Relaxed surfaces of YRh2Ge2 (I4/mmm)

Miller indices refer to the conventional cell with roughly a = 4.1 Å, c = 10.3 Å. A slab's termination, or an adsorbate's site, needn't be the most stable one. Unless it was free, the lattice is the bulk crystal's, which may come from another functional.

A (001) slab with C added as an adsorbate (CGe8Rh8Y4), relaxed in RPBE with the first 12 atoms held:
21
Lattice="4.1654 4.1654 0 -4.1654 4.1654 0 0 0 24.4747" pbc="T T F"
Ge -2.083 2.083 6.475
Ge 2.083 2.083 6.475
Rh 0 2.083 7.793
Rh -2.083 4.165 7.793
Rh 2.083 4.165 7.793
Rh 0 6.248 7.793
Ge 0 0 9.071
Ge 0 4.165 9.071
Y -2.083 2.083 10.349
Y 2.083 2.083 10.349
Ge 0 0 11.626
Ge 0 4.165 11.626
Rh -0.067 2.083 12.881
Rh -2.091 4.119 12.938
Rh 2.075 4.212 12.938
Rh 0.013 6.248 12.968
Ge -2.051 6.248 14.285
Ge 2.032 6.248 14.508
Y 0.098 0.164 15.351
Y 0.098 4.001 15.351
C 1.23 2.083 16.009

A (001) slab with C added as an adsorbate (CGe8Rh8Y4), relaxed in RPBE with the first 12 atoms held:
21
Lattice="4.1654 4.1654 0 -4.1654 4.1654 0 0 0 24.4747" pbc="T T F"
Ge -2.083 2.083 6.475
Ge 2.083 2.083 6.475
Rh 0 2.083 7.793
Rh -2.083 4.165 7.793
Rh 2.083 4.165 7.793
Rh 0 6.248 7.793
Ge 0 0 9.071
Ge 0 4.165 9.071
Y -2.083 2.083 10.349
Y 2.083 2.083 10.349
Ge 0 0 11.626
Ge 0 4.165 11.626
Rh 0 2.083 12.837
Rh 0 6.248 12.901
Rh -2.083 4.165 12.983
Rh 2.083 4.165 12.983
Ge -1.969 6.248 14.519
Ge 1.969 6.248 14.519
Y 0 0.189 15.161
Y 0 3.976 15.161
C 0 6.248 15.274

A (001) slab with C added as an adsorbate (CGe8Rh8Y4), relaxed in RPBE with the first 12 atoms held:
21
Lattice="4.1654 4.1654 0 -4.1654 4.1654 0 0 0 24.4747" pbc="T T F"
Ge -2.083 2.083 6.475
Ge 2.083 2.083 6.475
Rh 0 2.083 7.793
Rh -2.083 4.165 7.793
Rh 2.083 4.165 7.793
Rh 0 6.248 7.793
Ge 0 0 9.071
Ge 0 4.165 9.071
Y -2.083 2.083 10.349
Y 2.083 2.083 10.349
Ge 0 0 11.626
Ge 0 4.165 11.626
Rh -0.081 2.083 12.928
Rh -2.083 4.085 12.928
Rh 2.083 4.246 12.928
Rh 0.081 6.248 12.928
Ge 2.083 2.083 14.183
Ge -2.083 2.083 14.598
Y 0 0 15.378
Y 0 4.165 15.378
C 2.083 2.083 16.081

A (001) slab with CH3 added as an adsorbate (CGe8H3Rh8Y4), relaxed in RPBE with the first 12 atoms held:
24
Lattice="4.1654 4.1654 0 -4.1654 4.1654 0 0 0 24.4747" pbc="T T F"
Y 0 0 6.861
Y 0 4.165 6.861
Ge -2.083 2.083 7.502
Ge 2.083 2.083 7.502
Rh 0 2.083 9.013
Rh -2.083 4.165 9.013
Rh 2.083 4.165 9.013
Rh 0 6.248 9.013
Ge 0 0 10.349
Ge 0 4.165 10.349
Y -2.083 2.083 11.626
Y 2.083 2.083 11.626
Ge 0 4.164 12.955
Ge 4.164 4.164 12.955
Rh 0.011 2.081 14.233
Rh -2.084 4.176 14.232
Rh 2.082 4.153 14.234
Rh -0.012 6.247 14.234
Ge -2.082 2.084 15.57
Ge 2.081 2.081 15.578
C -2.077 2.091 17.573
H -1.297 2.778 17.922
H 2.293 5.24 17.929
H 1.105 6.59 17.927

A (001) slab with CH3 added as an adsorbate (CGe8H3Rh8Y4), relaxed in RPBE with the first 12 atoms held:
24
Lattice="4.1654 4.1654 0 -4.1654 4.1654 0 0 0 24.4747" pbc="T T F"
Ge -2.083 2.083 6.475
Ge 2.083 2.083 6.475
Rh 0 2.083 7.793
Rh -2.083 4.165 7.793
Rh 2.083 4.165 7.793
Rh 0 6.248 7.793
Ge 0 0 9.071
Ge 0 4.165 9.071
Y -2.083 2.083 10.349
Y 2.083 2.083 10.349
Ge 0 0 11.626
Ge 0 4.165 11.626
Rh 0.001 2.083 12.91
Rh -2.083 4.164 12.981
Rh 2.083 4.166 12.981
Rh -0.001 6.247 13.015
Ge -1.947 2.083 14.443
Ge 1.951 2.082 14.442
Y 0.009 4.431 15.283
Y 0.006 8.066 15.264
C 0.039 6.185 17.253
H 0.775 5.456 17.665
H 0.427 7.127 17.706
H -0.916 5.999 17.777
